Relaxed surfaces of MoV2O8 (Pmmn)

Miller indices refer to the conventional cell with roughly a = 19.3 Å, b = 3.6 Å, c = 4.2 Å. A slab's termination, or an adsorbate's site, needn't be the most stable one. Unless it was free, the lattice is the bulk crystal's, which may come from another functional.

A (001) slab (6 Mo, 48 O and 12 V atoms), relaxed in r2SCAN+rVV10:
66
Lattice="3.6318 0 0 0 18.9507 0 0 0 26.946" pbc="T T F"
O 1.816 5.808 7.233
O 1.816 9.475 7.155
O 1.816 13.143 7.233
V 1.816 5.854 8.793
Mo 1.816 9.475 8.815
V 1.816 13.097 8.793
O 1.816 0 9.176
O 0 1.841 9.236
O 0 5.428 9.229
O 1.816 7.572 9.166
O 1.816 11.379 9.166
O 0 13.523 9.229
O 0 17.11 9.236
O 1.816 3.865 9.315
O 0 9.475 9.279
O 1.816 15.086 9.315
Mo 0 0 9.687
V 0 3.562 9.773
V 0 15.389 9.773
O 0 3.498 11.348
O 0 15.453 11.348
O 0 0 11.368
O 1.816 5.867 11.42
O 1.816 9.475 11.359
O 1.816 13.083 11.42
V 1.816 5.878 12.997
Mo 1.816 9.475 13.041
V 1.816 13.073 12.997
O 0 5.519 13.422
O 1.816 7.605 13.384
O 1.816 11.346 13.384
O 0 13.432 13.422
O 1.816 0 13.45
O 1.816 3.957 13.524
O 0 9.475 13.496
O 1.816 14.994 13.524
O 0 1.87 13.562
O 0 17.081 13.562
Mo 0 0 13.905
V 0 3.597 13.949
V 0 15.353 13.949
O 0 3.608 15.526
O 0 15.343 15.526
O 0 0 15.587
O 1.816 5.977 15.598
O 1.816 9.475 15.578
O 1.816 12.973 15.598
V 1.816 5.914 17.173
V 1.816 13.037 17.173
Mo 1.816 9.475 17.259
O 0 5.611 17.631
O 0 13.34 17.631
O 1.816 0 17.667
O 1.816 4.047 17.717
O 1.816 7.635 17.71
O 1.816 11.316 17.71
O 1.816 14.903 17.717
O 0 1.903 17.78
O 0 9.475 17.77
O 0 17.048 17.78
Mo 0 0 18.131
V 0 3.622 18.153
V 0 15.329 18.153
O 0 3.667 19.713
O 0 15.283 19.713
O 0 0 19.791

A (001) slab (10 Mo, 80 O and 20 V atoms), relaxed in r2SCAN+rVV10 with the first 44 atoms held:
110
Lattice="3.6318 0 0 0 18.9507 0 0 0 35.2085" pbc="T T F"
O 0 1.87 13.509
O 1.816 3.952 13.504
O 0 9.475 13.538
O 1.816 14.998 13.504
O 0 17.081 13.509
Mo 0 0 13.832
V 0 3.591 13.916
V 0 15.36 13.916
O 0 0 15.525
O 0 3.572 15.495
O 0 15.379 15.495
O 1.816 5.903 15.583
O 1.816 9.475 15.552
O 1.816 13.048 15.583
V 1.816 5.885 17.162
Mo 1.816 9.475 17.245
V 1.816 13.066 17.162
O 1.816 0 17.54
O 0 1.87 17.64
O 1.816 3.952 17.636
O 0 5.523 17.573
O 1.816 7.605 17.569
O 1.816 11.345 17.569
O 0 13.428 17.573
O 1.816 14.998 17.636
O 0 17.081 17.64
O 0 9.475 17.669
Mo 0 0 17.963
V 0 3.591 18.047
V 0 15.36 18.047
O 0 3.572 19.626
O 0 15.379 19.626
O 0 0 19.656
O 1.816 5.903 19.714
O 1.816 9.475 19.684
O 1.816 13.048 19.714
V 1.816 5.885 21.293
V 1.816 13.066 21.293
Mo 1.816 9.475 21.376
O 1.816 0 21.671
O 0 5.523 21.704
O 1.816 7.605 21.7
O 1.816 11.345 21.7
O 0 13.428 21.704
O 1.816 5.834 7.244
O 1.816 9.475 7.197
O 1.816 13.116 7.244
V 1.816 5.861 8.805
V 1.816 13.09 8.805
Mo 1.816 9.475 8.858
O 1.816 0 9.148
O 0 1.84 9.216
O 0 5.428 9.232
O 1.816 7.572 9.199
O 1.816 11.379 9.199
O 0 13.522 9.232
O 0 17.111 9.216
O 1.816 3.863 9.303
O 0 9.475 9.32
O 1.816 15.088 9.303
Mo 0 0 9.659
V 0 3.562 9.759
V 0 15.388 9.759
O 0 0 11.343
O 0 3.495 11.334
O 0 15.456 11.334
O 1.816 5.878 11.422
O 1.816 9.475 11.409
O 1.816 13.073 11.422
V 1.816 5.881 13.001
V 1.816 13.07 13.001
Mo 1.816 9.475 13.093
O 1.816 0 13.387
O 0 5.51 13.415
O 1.816 7.596 13.407
O 1.816 11.355 13.407
O 0 13.441 13.415
O 0 1.879 21.802
O 1.816 3.966 21.793
O 0 9.475 21.821
O 1.816 14.985 21.793
O 0 17.071 21.802
Mo 0 0 22.115
V 0 3.595 22.208
V 0 15.356 22.208
O 0 0 23.799
O 0 3.598 23.787
O 0 15.353 23.787
O 1.816 5.98 23.875
O 1.816 9.475 23.865
O 1.816 12.971 23.875
V 1.816 5.913 25.449
V 1.816 13.038 25.449
Mo 1.816 9.475 25.549
O 1.816 0 25.889
O 0 5.612 25.905
O 0 13.338 25.905
O 0 1.903 26.009
O 1.816 4.047 25.976
O 1.816 7.635 25.993
O 1.816 11.315 25.993
O 1.816 14.904 25.976
O 0 17.048 26.009
O 0 9.475 26.06
Mo 0 0 26.351
V 0 3.614 26.403
V 0 15.336 26.403
O 0 0 28.011
O 0 3.641 27.964
O 0 15.31 27.964
